Relaxed crystal structures

ThGeTe (I4/mmm), relaxed in r2SCAN+D4:
{"group": "I4/mmm", "cell": {"a": 4.22, "c": 18.302}, "sites": [["Ge", "4c", 0, 0.5, 0], ["Th", "4e", 0, 0, 0.1224], ["Te", "4e", 0, 0, 0.3114]]}

YGeTe4 (P4/nmm), relaxed in r2SCAN+D4:
{"group": "P4/nmm", "origin": 2, "cell": {"a": 4.306, "c": 19.084}, "sites": [["Y", "2c", 0.25, 0.25, 0.1079], ["Te", "2c", 0.25, 0.25, 0.9403], ["Te", "4f", 0.75, 0.25, 0.2399], ["Ge", "2c", 0.25, 0.25, 0.5663], ["Te", "2c", 0.25, 0.25, 0.4258]]}

YGeTe4 (Cmcm), relaxed in r2SCAN+D4:
{"group": "Cmcm", "cell": {"a": 4.147, "b": 42.092, "c": 4.407}, "sites": [["Y", "4c", 0, 0.7009, 0.25], ["Te", "4c", 0, 0.7771, 0.25], ["Te", "4c", 0, 0.1404, 0.25], ["Te", "4c", 0, 0.3589, 0.25], ["Ge", "4c", 0, 0.0152, 0.25], ["Te", "4c", 0, 0.5539, 0.25]]}

LuGeTe4 (Cmcm), relaxed in r2SCAN+D4:
{"group": "Cmcm", "cell": {"a": 4.114, "b": 41.796, "c": 4.388}, "sites": [["Lu", "4c", 0, 0.7018, 0.25], ["Te", "4c", 0, 0.7766, 0.25], ["Te", "4c", 0, 0.1421, 0.25], ["Te", "4c", 0, 0.3575, 0.25], ["Ge", "4c", 0, 0.0154, 0.25], ["Te", "4c", 0, 0.5547, 0.25]]}

Y2GeTe7 (Pm), relaxed in r2SCAN+D4:
{"group": "Pm", "cell": {"a": 4.396, "b": 4.214, "c": 16.703, "beta": 91.61}, "sites": [["Y", "1a", 0, 0, 0.1288], ["Y", "1b", 0.4731, 0.5, 0.8824], ["Te", "1a", -0.0209, 0, 0.9383], ["Te", "1b", 0.4939, 0.5, 0.0748], ["Te", "1a", 0.5135, 0, 0.2799], ["Te", "1b", 0.0112, 0.5, 0.2816], ["Te", "1a", 0.4571, 0, 0.7316], ["Te", "1b", -0.0428, 0.5, 0.7316], ["Te", "1a", -0.0953, 0, 0.5056], ["Ge", "1b", 0.2492, 0.5, 0.462]]}

AcGeTe4 (Pmn21), relaxed in r2SCAN+D4:
{"group": "Pmn2_1", "cell": {"a": 4.384, "b": 19.713, "c": 4.52}, "sites": [["Ac", "2a", 0, 0.1141, 0], ["Te", "2a", 0, 0.9373, 0.0001], ["Te", "2a", 0, 0.2522, 0.5003], ["Te", "2a", 0, 0.7472, 0.5007], ["Te", "2a", 0, 0.4325, -0.0198], ["Ge", "2a", 0, 0.5681, 0.0794]]}
